Relaxed structures: P6/mmm VB2(10-12) on Fm-3m Li3Sb(110)

5 cells of VB2(10-12) on 3 of Li3Sb(110), with [4-2-2-3] along [001]; the film is strained by +3.6% and −2.4% in the plane and +0.1% along its normal. The learned potential PET-MAD placed the film on the substrate, for up to three pairs of terminations. DFT then relaxed up to 6 Å on each side of the interface, with the rest of the substrate held and the rest of the film rigid, and the same atoms of each slab alone.

The interface (80 B, 90 Li, 30 Sb and 40 V atoms), relaxed in r2SCAN+rVV10:
240
Lattice="0 6.5257 0 -13.8431 0 0 0 0 46.08" pbc="T T F"
Li -13.837 1.407 6.893
Li -9.223 1.407 6.893
Li -4.608 1.407 6.893
Li -13.837 5.12 6.901
Li -9.222 5.12 6.901
Li -4.608 5.12 6.901
Sb -11.531 0.004 6.954
Sb -6.916 0.004 6.954
Sb -2.302 0.004 6.954
Li -11.529 3.261 7.223
Li -6.914 3.261 7.223
Li -2.3 3.261 7.223
Sb -9.227 3.265 9.127
Sb -4.613 3.265 9.127
Sb 0.001 3.265 9.127
Li -9.232 0 9.236
Li -4.617 0 9.236
Li -0.003 0 9.236
Li -11.535 1.572 9.254
Li -6.92 1.572 9.254
Li -2.306 1.572 9.254
Li -11.535 4.956 9.253
Li -6.921 4.956 9.253
Li -2.307 4.956 9.253
Sb -11.536 0 11.519
Sb -6.922 0 11.519
Sb -2.307 0 11.519
Li -9.229 1.631 11.519
Li -4.614 1.631 11.519
Li 0 1.631 11.519
Li -11.536 3.263 11.519
Li -6.922 3.263 11.519
Li -2.307 3.263 11.519
Li -9.229 4.894 11.519
Li -4.614 4.894 11.519
Li 0 4.894 11.519
Li -9.229 0 13.826
Li -4.614 0 13.826
Li 0 0 13.826
Li -11.536 1.631 13.826
Li -6.922 1.631 13.826
Li -2.307 1.631 13.826
Sb -9.229 3.263 13.826
Sb -4.614 3.263 13.826
Sb 0 3.263 13.826
Li -11.536 4.894 13.826
Li -6.922 4.894 13.826
Li -2.307 4.894 13.826
Sb -11.536 0 16.134
Sb -6.922 0 16.134
Sb -2.307 0 16.134
Li -9.229 1.631 16.134
Li -4.614 1.631 16.134
Li 0 1.631 16.134
Li -11.536 3.263 16.134
Li -6.922 3.263 16.134
Li -2.307 3.263 16.134
Li -9.229 4.894 16.134
Li -4.614 4.894 16.134
Li 0 4.894 16.134
Li -9.229 0 18.441
Li -4.614 0 18.441
Li 0 0 18.441
Li -11.536 1.631 18.441
Li -6.922 1.631 18.441
Li -2.307 1.631 18.441
Sb -9.229 3.263 18.441
Sb -4.614 3.263 18.441
Sb 0 3.263 18.441
Li -11.536 4.894 18.441
Li -6.922 4.894 18.441
Li -2.307 4.894 18.441
Sb -11.536 0 20.748
Sb -6.922 0 20.748
Sb -2.307 0 20.748
Li -9.229 1.631 20.748
Li -4.614 1.631 20.748
Li 0 1.631 20.748
Li -11.536 3.263 20.748
Li -6.922 3.263 20.748
Li -2.307 3.263 20.748
Li -9.229 4.894 20.748
Li -4.614 4.894 20.748
Li 0 4.894 20.748
Li -9.229 0 23.055
Li -4.614 0 23.055
Li 0 0 23.055
Li -11.536 1.631 23.055
Li -6.922 1.631 23.055
Li -2.307 1.631 23.055
Sb -9.229 3.263 23.055
Sb -4.614 3.263 23.055
Sb 0 3.263 23.055
Li -11.536 4.894 23.055
Li -6.922 4.894 23.055
Li -2.307 4.894 23.055
Li -9.284 1.682 25.219
Li -6.711 3.034 25.197
Li -11.753 3.264 25.236
Li -4.53 1.474 25.31
Li -0.12 1.465 25.311
Li -9.245 4.957 25.345
Sb -2.336 6.382 25.315
Sb -11.512 0.071 25.437
Sb -6.986 0.115 25.352
Li -2.402 3.397 25.438
Li -0.03 4.94 25.358
Li -4.674 4.99 25.357
Li -6.831 4.879 27.331
Sb -4.57 3.119 27.436
Sb -0.394 3.089 27.405
Li -2.462 1.354 27.506
Li -8.899 0.509 27.572
Li -11.597 1.97 27.733
Li -12.093 4.904 27.959
Li -3.034 5.295 28.027
Li -0.487 6.069 28.016
Sb -9.507 4.111 28.113
Li -5.517 0.497 28.155
Li -7.145 2.581 28.318
V -2.381 3.06 29.59
V -10.766 0.291 29.684
V -13.564 1.743 29.66
V -5.208 4.35 29.669
V -7.951 5.573 29.697
B -9.841 2.264 29.829
B -4.235 6.271 29.946
B -7.022 1.026 29.957
B -12.559 3.635 30.028
B -1.468 4.986 29.961
B -8.723 1.027 30.137
B -11.519 2.297 30.184
B -5.933 6.284 30.231
B -0.403 3.699 30.302
B -3.169 4.982 30.258
V -2.159 0.339 30.87
V -4.944 1.627 30.917
V -7.715 2.915 30.922
V -10.484 4.207 30.855
V -13.245 5.549 30.892
B -12.193 0.98 31.192
B -1.119 2.31 31.203
B -3.881 3.608 31.182
B -6.64 4.905 31.23
B -9.408 6.207 31.203
B -2.846 2.304 31.614
B -0.077 0.998 31.655
B -5.608 3.603 31.652
B -8.373 4.902 31.662
B -11.145 6.2 31.654
V -7.339 0.349 32.133
V -10.113 1.644 32.12
V -1.821 4.268 32.124
V -4.556 5.572 32.126
V -12.878 2.949 32.154
B -3.535 1.007 32.532
B -6.31 2.303 32.54
B -9.086 3.597 32.535
B -11.846 4.902 32.534
B -0.774 6.217 32.534
B -5.255 1.004 32.966
B -8.03 2.301 32.971
B -10.796 3.598 32.966
B -13.565 4.915 32.972
B -2.491 6.226 32.96
V -12.529 0.348 33.408
V -1.453 1.661 33.395
V -4.214 2.969 33.408
V -6.993 4.27 33.413
V -9.754 5.563 33.402
B -8.725 0.996 33.834
B -11.489 2.297 33.837
B -0.419 3.611 33.839
B -3.187 4.918 33.835
B -5.952 6.222 33.838
B -10.437 1.003 34.255
B -13.206 2.311 34.265
B -2.135 3.619 34.259
B -4.9 4.923 34.264
B -7.667 6.228 34.264
V -3.869 0.353 34.702
V -6.638 1.658 34.702
V -9.407 2.963 34.702
V -12.175 4.269 34.702
V -1.101 5.574 34.702
B -0.058 1.013 35.131
B -2.827 2.318 35.131
B -5.595 3.623 35.131
B -8.364 4.928 35.131
B -11.133 6.234 35.131
B -1.776 1.021 35.555
B -4.545 2.326 35.555
B -7.313 3.632 35.555
B -10.082 4.937 35.555
B -12.851 6.242 35.555
V -9.049 0.354 35.992
V -11.818 1.659 35.992
V -0.743 2.964 35.992
V -3.512 4.269 35.992
V -6.28 5.575 35.992
B -5.244 1.014 36.412
B -8.013 2.319 36.412
B -10.782 3.625 36.412
B -13.55 4.93 36.412
B -2.476 6.235 36.412
B -6.972 1.003 36.848
B -9.741 2.308 36.848
B -12.509 3.613 36.848
B -1.435 4.918 36.848
B -4.204 6.223 36.848
V -0.386 0.38 37.241
V -3.155 1.685 37.241
V -5.923 2.99 37.241
V -8.692 4.295 37.241
V -11.461 5.6 37.241
B -10.419 1.018 37.85
B -13.188 2.323 37.85
B -2.113 3.628 37.85
B -4.882 4.934 37.85
B -7.65 6.239 37.85
B -12.119 1.042 38.312
B -1.044 2.347 38.312
B -3.813 3.652 38.312
B -6.581 4.957 38.312
B -9.35 6.263 38.312
V -5.526 0.454 38.474
V -8.295 1.759 38.474
V -11.063 3.064 38.474
V -13.832 4.369 38.474
V -2.758 5.675 38.474
B -1.803 1.007 39.058
B -4.572 2.312 39.058
B -7.34 3.618 39.058
B -10.109 4.923 39.058
B -12.877 6.228 39.058
B -3.551 0.945 39.27
B -6.32 2.251 39.27
B -9.088 3.556 39.27
B -11.857 4.861 39.27
B -0.783 6.166 39.27

The strained slab of P6/mmm VB2(10-12) alone (80 B and 40 V atoms), relaxed in r2SCAN+rVV10:
120
Lattice="0 6.5257 0 -13.8431 0 0 0 0 23.04" pbc="T T F"
V -10.754 0.403 6.727
V -13.523 1.709 6.727
V -2.448 3.013 6.727
V -5.217 4.319 6.727
V -7.986 5.624 6.727
B -7.004 1.074 7.011
B -9.773 2.379 7.011
B -12.541 3.684 7.011
B -1.467 4.989 7.011
B -4.235 6.295 7.011
B -8.696 1.095 7.137
B -11.465 2.401 7.137
B -0.391 3.706 7.136
B -3.159 5.011 7.137
B -5.928 6.316 7.136
V -2.179 0.352 7.924
V -4.947 1.657 7.924
V -7.716 2.962 7.924
V -10.485 4.267 7.924
V -13.253 5.573 7.924
B -12.181 1.03 8.218
B -1.107 2.335 8.218
B -3.875 3.64 8.218
B -6.644 4.946 8.218
B -9.413 6.251 8.218
B -0.079 1.019 8.702
B -2.848 2.324 8.702
B -5.617 3.629 8.702
B -8.385 4.935 8.702
B -11.154 6.24 8.702
V -7.35 0.356 9.193
V -10.118 1.661 9.193
V -12.887 2.966 9.193
V -1.813 4.271 9.193
V -4.581 5.577 9.193
B -3.549 1.015 9.572
B -6.318 2.32 9.572
B -9.087 3.625 9.572
B -11.855 4.93 9.572
B -0.781 6.235 9.572
B -5.269 1.014 9.996
B -8.038 2.319 9.996
B -10.807 3.624 9.996
B -13.575 4.929 9.996
B -2.501 6.234 9.996
V -12.53 0.376 10.44
V -1.456 1.681 10.44
V -4.225 2.986 10.44
V -6.993 4.291 10.44
V -9.762 5.596 10.44
B -8.726 1.021 10.879
B -11.495 2.326 10.879
B -0.42 3.631 10.879
B -3.189 4.936 10.879
B -5.957 6.241 10.879
B -10.441 1.029 11.305
B -13.209 2.334 11.305
B -2.135 3.639 11.305
B -4.904 4.945 11.305
B -7.672 6.25 11.305
V -3.872 0.374 11.743
V -6.641 1.68 11.743
V -9.409 2.985 11.743
V -12.178 4.29 11.743
V -1.103 5.595 11.743
B -0.061 1.034 12.172
B -2.829 2.34 12.172
B -5.598 3.645 12.172
B -8.367 4.95 12.172
B -11.135 6.255 12.172
B -1.779 1.043 12.596
B -4.547 2.348 12.596
B -7.316 3.653 12.596
B -10.085 4.958 12.596
B -12.853 6.263 12.596
V -9.052 0.376 13.033
V -11.82 1.681 13.033
V -0.746 2.986 13.033
V -3.514 4.291 13.033
V -6.283 5.596 13.033
B -5.247 1.036 13.453
B -8.015 2.341 13.453
B -10.784 3.646 13.453
B -13.553 4.951 13.453
B -2.478 6.256 13.453
B -6.975 1.024 13.889
B -9.743 2.329 13.889
B -12.512 3.634 13.889
B -1.438 4.939 13.889
B -4.206 6.245 13.889
V -0.389 0.401 14.281
V -3.157 1.706 14.281
V -5.926 3.011 14.281
V -8.695 4.316 14.281
V -11.463 5.622 14.281
B -10.422 1.04 14.891
B -13.19 2.345 14.891
B -2.116 3.65 14.891
B -4.884 4.955 14.891
B -7.653 6.26 14.891
B -12.121 1.063 15.353
B -1.047 2.368 15.353
B -3.815 3.674 15.353
B -6.584 4.979 15.353
B -9.353 6.284 15.353
V -5.529 0.475 15.515
V -8.297 1.781 15.515
V -11.066 3.086 15.515
V -13.835 4.391 15.515
V -2.76 5.696 15.515
B -1.806 1.029 16.099
B -4.574 2.334 16.099
B -7.343 3.639 16.099
B -10.111 4.944 16.099
B -12.88 6.249 16.099
B -3.554 0.967 16.311
B -6.322 2.272 16.311
B -9.091 3.577 16.311
B -11.86 4.882 16.311
B -0.785 6.187 16.311

The interface (80 B, 90 Li, 30 Sb and 40 V atoms), relaxed in r2SCAN+rVV10:
240
Lattice="0 6.5257 0 -13.8431 0 0 0 0 46.08" pbc="T T F"
Li -13.837 1.407 6.996
Li -9.223 1.407 6.996
Li -4.608 1.407 6.996
Li -13.837 5.12 7.003
Li -9.222 5.12 7.003
Li -4.608 5.12 7.003
Sb -11.531 0.004 7.056
Sb -6.916 0.004 7.056
Sb -2.302 0.004 7.056
Li -11.529 3.261 7.325
Li -6.914 3.261 7.325
Li -2.3 3.261 7.325
Sb -9.227 3.265 9.229
Sb -4.613 3.265 9.229
Sb 0.001 3.265 9.229
Li -9.232 0 9.338
Li -4.617 0 9.338
Li -0.003 0 9.338
Li -11.535 1.572 9.356
Li -6.92 1.572 9.356
Li -2.306 1.572 9.356
Li -11.535 4.956 9.355
Li -6.921 4.956 9.355
Li -2.307 4.956 9.355
Sb -11.536 0 11.621
Sb -6.922 0 11.621
Sb -2.307 0 11.621
Li -9.229 1.631 11.621
Li -4.614 1.631 11.621
Li 0 1.631 11.621
Li -11.536 3.263 11.621
Li -6.922 3.263 11.621
Li -2.307 3.263 11.621
Li -9.229 4.894 11.621
Li -4.614 4.894 11.621
Li 0 4.894 11.621
Li -9.229 0 13.929
Li -4.614 0 13.929
Li 0 0 13.929
Li -11.536 1.631 13.929
Li -6.922 1.631 13.929
Li -2.307 1.631 13.929
Sb -9.229 3.263 13.929
Sb -4.614 3.263 13.929
Sb 0 3.263 13.929
Li -11.536 4.894 13.929
Li -6.922 4.894 13.929
Li -2.307 4.894 13.929
Sb -11.536 0 16.236
Sb -6.922 0 16.236
Sb -2.307 0 16.236
Li -9.229 1.631 16.236
Li -4.614 1.631 16.236
Li 0 1.631 16.236
Li -11.536 3.263 16.236
Li -6.922 3.263 16.236
Li -2.307 3.263 16.236
Li -9.229 4.894 16.236
Li -4.614 4.894 16.236
Li 0 4.894 16.236
Li -9.229 0 18.543
Li -4.614 0 18.543
Li 0 0 18.543
Li -11.536 1.631 18.543
Li -6.922 1.631 18.543
Li -2.307 1.631 18.543
Sb -9.229 3.263 18.543
Sb -4.614 3.263 18.543
Sb 0 3.263 18.543
Li -11.536 4.894 18.543
Li -6.922 4.894 18.543
Li -2.307 4.894 18.543
Sb -11.536 0 20.85
Sb -6.922 0 20.85
Sb -2.307 0 20.85
Li -9.229 1.631 20.85
Li -4.614 1.631 20.85
Li 0 1.631 20.85
Li -11.536 3.263 20.85
Li -6.922 3.263 20.85
Li -2.307 3.263 20.85
Li -9.229 4.894 20.85
Li -4.614 4.894 20.85
Li 0 4.894 20.85
Li -9.229 0 23.157
Li -4.614 0 23.157
Li 0 0 23.157
Li -11.536 1.631 23.157
Li -6.922 1.631 23.157
Li -2.307 1.631 23.157
Sb -9.229 3.263 23.157
Sb -4.614 3.263 23.157
Sb 0 3.263 23.157
Li -11.536 4.894 23.157
Li -6.922 4.894 23.157
Li -2.307 4.894 23.157
Li -4.671 1.539 25.325
Li -13.719 5.039 25.33
Sb -2.328 0.012 25.372
Sb -11.471 0.105 25.437
Li -6.878 3.406 25.407
Li -4.587 4.893 25.443
Li -9.279 5.033 25.364
Sb -6.912 6.389 25.426
Li -13.841 1.489 25.497
Li -9.164 1.541 25.451
Li -2.222 3.367 25.522
Li -11.585 3.104 25.561
Sb -13.783 3.417 27.48
Li -4.059 0.167 27.582
Li -6.99 1.45 27.576
Sb -4.779 2.792 27.734
Sb -9.232 3.486 27.699
Li -11.823 5.174 27.709
Li -1.207 5.779 27.693
Li -2.01 1.868 28.041
Li -12.011 1.599 28.697
Li -6.443 5.422 28.711
Li -9.248 0.254 28.78
Li -3.488 4.441 29.022
B -5.409 1.057 29.337
B -8.118 2.406 29.438
B -10.868 3.783 29.448
B -13.663 5.043 29.404
B -2.587 6.377 29.455
B -7.095 1.065 29.724
B -12.619 3.702 29.693
B -4.319 6.329 29.744
B -9.871 2.38 29.814
B -1.555 5.052 29.821
V -0.56 0.37 30.384
V -3.355 1.706 30.37
V -6.068 2.98 30.361
V -8.872 4.282 30.378
V -11.658 5.585 30.399
B -10.609 1.018 30.543
B -13.359 2.363 30.61
B -2.265 3.677 30.601
B -5.045 4.994 30.608
B -7.823 6.262 30.558
B -12.312 1.064 31.013
B -1.222 2.375 30.983
B -6.753 4.983 31.004
B -9.531 6.281 31.029
B -3.984 3.702 31.07
V -8.496 1.721 31.543
V -11.246 3.014 31.534
V -0.188 4.317 31.531
V -5.73 0.423 31.565
V -2.951 5.667 31.578
B -1.921 1.095 31.971
B -4.699 2.389 31.974
B -7.45 3.688 31.963
B -10.218 4.992 31.986
B -12.997 6.295 31.98
B -3.65 1.078 32.406
B -6.417 2.375 32.409
B -9.179 3.673 32.411
B -11.95 4.976 32.396
B -0.88 6.292 32.4
V -8.14 5.636 32.844
V -10.902 0.414 32.86
V -13.665 1.729 32.853
V -2.602 3.035 32.854
V -5.371 4.342 32.856
B -7.113 1.066 33.266
B -9.879 2.369 33.266
B -12.644 3.675 33.266
B -1.57 4.985 33.27
B -4.341 6.295 33.276
B -8.827 1.069 33.698
B -11.595 2.374 33.697
B -0.521 3.681 33.691
B -3.289 4.992 33.704
B -6.059 6.294 33.695
V -2.256 0.421 34.131
V -5.027 1.727 34.126
V -7.795 3.028 34.126
V -10.56 4.329 34.132
V -13.333 5.636 34.127
B -12.293 1.07 34.57
B -1.219 2.375 34.57
B -3.988 3.68 34.57
B -6.756 4.985 34.57
B -9.525 6.29 34.57
B -0.161 1.086 34.998
B -2.93 2.391 34.998
B -5.699 3.696 34.998
B -8.467 5.002 34.998
B -11.236 6.307 34.998
V -7.429 0.427 35.435
V -10.198 1.732 35.435
V -12.966 3.037 35.435
V -1.892 4.342 35.435
V -4.661 5.647 35.435
B -3.62 1.093 35.867
B -6.388 2.398 35.867
B -9.157 3.703 35.867
B -11.926 5.008 35.867
B -0.851 6.314 35.867
B -5.339 1.096 36.291
B -8.107 2.401 36.291
B -10.876 3.706 36.291
B -13.645 5.011 36.291
B -2.57 6.317 36.291
V -12.617 0.438 36.679
V -1.542 1.743 36.679
V -4.311 3.048 36.679
V -7.079 4.353 36.679
V -9.848 5.658 36.679
B -8.803 1.099 37.181
B -11.571 2.404 37.181
B -0.497 3.71 37.181
B -3.265 5.015 37.181
B -6.034 6.32 37.181
B -10.534 1.099 37.641
B -13.303 2.404 37.641
B -2.228 3.709 37.641
B -4.997 5.014 37.641
B -7.765 6.32 37.641
V -3.93 0.469 37.943
V -6.699 1.774 37.943
V -9.467 3.079 37.943
V -12.236 4.385 37.943
V -1.162 5.69 37.943
B -0.166 1.054 38.702
B -2.934 2.359 38.702
B -5.703 3.664 38.702
B -8.471 4.969 38.702
B -11.24 6.274 38.702
B -1.863 1.067 38.864
B -4.631 2.373 38.864
B -7.4 3.678 38.864
B -10.169 4.983 38.864
B -12.937 6.288 38.864
V -9.189 0.433 39.145
V -11.958 1.738 39.145
V -0.884 3.044 39.145
V -3.652 4.349 39.145
V -6.421 5.654 39.145

The strained slab of P6/mmm VB2(10-12) alone (80 B and 40 V atoms), relaxed in r2SCAN+rVV10:
120
Lattice="0 6.5257 0 -13.8431 0 0 0 0 23.04" pbc="T T F"
B -5.329 1.159 6.733
B -8.098 2.465 6.733
B -10.866 3.77 6.733
B -13.635 5.075 6.733
B -2.561 6.38 6.733
B -7.05 1.14 6.949
B -9.819 2.445 6.949
B -12.587 3.75 6.949
B -1.513 5.055 6.949
B -4.281 6.361 6.949
V -0.563 0.384 7.515
V -3.332 1.689 7.515
V -6.1 2.994 7.515
V -8.869 4.299 7.515
V -11.637 5.604 7.515
B -10.576 1.09 7.708
B -13.345 2.395 7.708
B -2.271 3.7 7.708
B -5.039 5.005 7.708
B -7.808 6.31 7.708
B -12.283 1.105 8.145
B -1.208 2.41 8.145
B -3.977 3.715 8.145
B -6.746 5.02 8.145
B -9.514 6.325 8.145
V -5.716 0.426 8.748
V -8.484 1.731 8.748
V -11.253 3.036 8.748
V -0.178 4.341 8.748
V -2.947 5.646 8.748
B -1.901 1.111 9.127
B -4.669 2.416 9.127
B -7.438 3.721 9.127
B -10.207 5.027 9.127
B -12.975 6.332 9.127
B -3.63 1.094 9.57
B -6.399 2.399 9.57
B -9.167 3.704 9.57
B -11.936 5.01 9.57
B -0.861 6.315 9.57
V -10.889 0.443 10.019
V -13.658 1.748 10.019
V -2.583 3.053 10.019
V -5.352 4.359 10.019
V -8.121 5.664 10.019
B -7.091 1.092 10.443
B -9.86 2.397 10.443
B -12.628 3.702 10.443
B -1.554 5.008 10.443
B -4.322 6.313 10.443
B -8.811 1.091 10.866
B -11.58 2.397 10.866
B -0.506 3.702 10.866
B -3.274 5.007 10.866
B -6.043 6.312 10.866
V -2.239 0.442 11.293
V -5.008 1.747 11.293
V -7.776 3.052 11.293
V -10.545 4.357 11.293
V -13.314 5.663 11.293
B -12.278 1.09 11.736
B -1.204 2.395 11.736
B -3.972 3.7 11.736
B -6.741 5.006 11.736
B -9.51 6.311 11.736
B -0.146 1.107 12.164
B -2.915 2.412 12.164
B -5.683 3.717 12.164
B -8.452 5.022 12.164
B -11.22 6.327 12.164
V -7.414 0.447 12.601
V -10.182 1.752 12.601
V -12.951 3.057 12.601
V -1.877 4.362 12.601
V -4.645 5.668 12.601
B -3.605 1.113 13.033
B -6.373 2.418 13.033
B -9.142 3.724 13.033
B -11.911 5.029 13.033
B -0.836 6.334 13.033
B -5.324 1.116 13.457
B -8.092 2.422 13.457
B -10.861 3.727 13.457
B -13.629 5.032 13.457
B -2.555 6.337 13.457
V -12.601 0.458 13.845
V -1.527 1.763 13.845
V -4.296 3.068 13.845
V -7.064 4.373 13.845
V -9.833 5.679 13.845
B -8.787 1.12 14.348
B -11.556 2.425 14.348
B -0.482 3.73 14.348
B -3.25 5.035 14.348
B -6.019 6.34 14.348
B -10.519 1.119 14.807
B -13.287 2.425 14.807
B -2.213 3.73 14.807
B -4.982 5.035 14.807
B -7.75 6.34 14.807
V -3.915 0.489 15.109
V -6.684 1.795 15.109
V -9.452 3.1 15.109
V -12.221 4.405 15.109
V -1.147 5.71 15.109
B -0.15 1.074 15.868
B -2.919 2.379 15.868
B -5.688 3.684 15.868
B -8.456 4.989 15.868
B -11.225 6.295 15.868
B -1.848 1.088 16.03
B -4.616 2.393 16.03
B -7.385 3.698 16.03
B -10.153 5.003 16.03
B -12.922 6.308 16.03
V -9.174 0.454 16.311
V -11.943 1.759 16.311
V -0.868 3.064 16.311
V -3.637 4.369 16.311
V -6.406 5.674 16.311
